Relaxed structures: Sr2IrInO6

One point defect at a time was put into Sr2IrInO6: O vacancy (4-fold site); Sr vacancy. The perfect cell has 30 atoms. Its lattice was held, and the atoms relaxed.

Sr2IrInO6 (C2/m), spin-polarized, relaxed in r2SCAN:
{"group": "C2/m", "cell": {"a": 9.819, "b": 5.651, "c": 5.778, "beta": 125.19}, "sites": [["In", "2a", 0, 0, 0], ["Ir", "2d", 0, 0.5, 0.5], ["O", "4i", 0.239, 0.5, 0.8165], ["O", "8j", 0.0431, 0.2586, 0.3052], ["Sr", "4i", 0.2473, 0, 0.7405]]}

Sr2IrInO6 (C2/m), spin-polarized, relaxed in PBEsol:
{"group": "C2/m", "cell": {"a": 9.758, "b": 5.638, "c": 5.765, "beta": 125.07}, "sites": [["In", "2a", 0, 0, 0], ["Ir", "2d", 0, 0.5, 0.5], ["O", "4i", 0.2377, 0.5, 0.8221], ["O", "8j", 0.0477, 0.2577, 0.311], ["Sr", "4i", 0.247, 0, 0.7376]]}

A neutral O vacancy (4-fold site) in Sr2IrInO6 (C2/m), 30-atom cell, spin-polarized, relaxed in r2SCAN:
29
Lattice="-3.3296 0 4.7218 6.4897 0 4.7217 -4.9097 8.4767 0" pbc="T T T"
O -0.419 1.654 1.247
Sr -3.374 5.535 1.287
O -0.816 4.579 1.648
Ir -1.645 2.868 2.372
O -2.47 1.252 3.137
O 2.417 1.56 3.164
Sr -0.046 0.13 3.396
O 2.086 4.339 3.399
O -2.836 7.232 3.444
O -2.853 3.997 3.481
Sr 0.006 5.696 3.699
O 4.598 0.074 3.764
O -0.349 2.838 3.834
O -5.329 5.563 3.932
In -3.269 0.032 4.696
In 1.587 2.781 4.746
In -3.391 5.611 4.679
O -6.183 8.11 5.547
O -1.515 5.757 5.629
O 3.53 2.862 5.656
O 1.069 1.024 5.832
Sr -1.585 8.423 5.858
Sr -1.73 3.083 5.957
O 0.943 7.035 6.13
O 0.852 4.202 6.2
Ir -5.019 8.436 7.018
Ir -0.135 5.662 7.138
O -1.211 7.017 7.987
Sr 1.498 2.694 8.225

A neutral O vacancy (4-fold site) in Sr2IrInO6 (C2/m), 30-atom cell, spin-polarized, relaxed in PBEsol:
29
Lattice="-3.3104 0 4.7194 6.4476 0 4.7159 -4.879 8.4563 0.0018" pbc="T T T"
O -0.443 1.646 1.281
Sr -3.355 5.534 1.316
O -0.714 4.499 1.659
Ir -1.638 2.861 2.372
O -2.552 1.307 3.131
O 2.353 1.525 3.147
Sr -0.027 0.156 3.409
O -2.831 4.035 3.43
O 2.035 4.337 3.352
O -2.836 7.197 3.391
Sr -0.004 5.696 3.67
O 4.554 0.081 3.786
O -0.379 2.784 3.889
O -5.334 5.538 3.941
In -3.239 0.023 4.706
In 1.578 2.782 4.746
In -3.38 5.629 4.697
O -6.126 8.09 5.515
O 3.533 2.894 5.593
O -1.456 5.718 5.615
O 1.093 0.978 5.831
Sr -1.554 8.409 5.868
Sr -1.732 3.069 5.958
O 0.881 4.18 6.23
O 0.95 7.023 6.172
Ir -4.971 8.419 7.009
Ir -0.14 5.645 7.136
O -1.244 7.018 7.953
Sr 1.503 2.681 8.208

A neutral Sr vacancy in Sr2IrInO6 (C2/m), 30-atom cell, spin-polarized, relaxed in r2SCAN:
29
Lattice="-3.3296 0 4.7218 6.4897 0 4.7217 -4.9097 8.4767 0" pbc="T T T"
Sr -3.342 5.576 1.214
O -0.665 1.609 1.281
O -0.733 4.287 1.45
Ir -1.696 2.852 2.364
O 2.404 1.459 3.23
O -2.506 7.017 3.23
O -2.717 1.492 3.292
O -2.783 4.172 3.339
Sr -0.066 5.69 3.547
O 4.61 0 3.84
O -0.41 2.984 3.804
O -5.319 5.493 3.804
In 1.501 2.711 4.683
In -3.408 5.766 4.683
In -3.229 0 4.778
O -1.306 0 5.673
O 3.454 2.875 5.655
O -1.456 5.602 5.656
Sr -1.762 2.901 5.936
Sr 3.295 0 5.985
O 0.915 6.868 6.003
O 1.097 1.331 6.207
O 0.847 4.19 6.172
O -3.813 7.145 6.207
Ir -0.026 0 7.069
Ir -0.116 5.625 7.085
O -1.137 6.985 8.014
O -1.203 4.305 8.061
Sr 1.514 2.786 8.269

A neutral Sr vacancy in Sr2IrInO6 (C2/m), 30-atom cell, spin-polarized, relaxed in PBEsol:
29
Lattice="-3.3104 0 4.7194 6.4476 0 4.7159 -4.879 8.4563 0.0018" pbc="T T T"
Sr -3.337 5.529 1.219
O -0.642 1.619 1.295
O -0.72 4.295 1.476
Ir -1.693 2.854 2.365
O 2.375 1.476 3.178
O -2.504 6.981 3.179
O -2.719 1.485 3.276
O -2.802 4.156 3.326
Sr -0.07 5.688 3.542
O -0.437 2.994 3.83
O -5.316 5.462 3.832
O 4.557 0 3.867
In 1.481 2.686 4.673
In -3.398 5.771 4.675
In -3.196 0 4.785
O -1.253 0 5.626
O 3.444 2.878 5.627
O -1.435 5.578 5.629
Sr -1.768 2.927 5.936
Sr 3.295 0 6.005
O 0.927 6.838 6.012
O 1.138 1.32 6.223
O 0.848 4.162 6.193
O -3.741 7.136 6.225
Ir -0.016 0 7.059
Ir -0.124 5.603 7.082
O -1.234 4.3 8.043
O -1.15 6.971 7.993
Sr 1.499 2.768 8.26
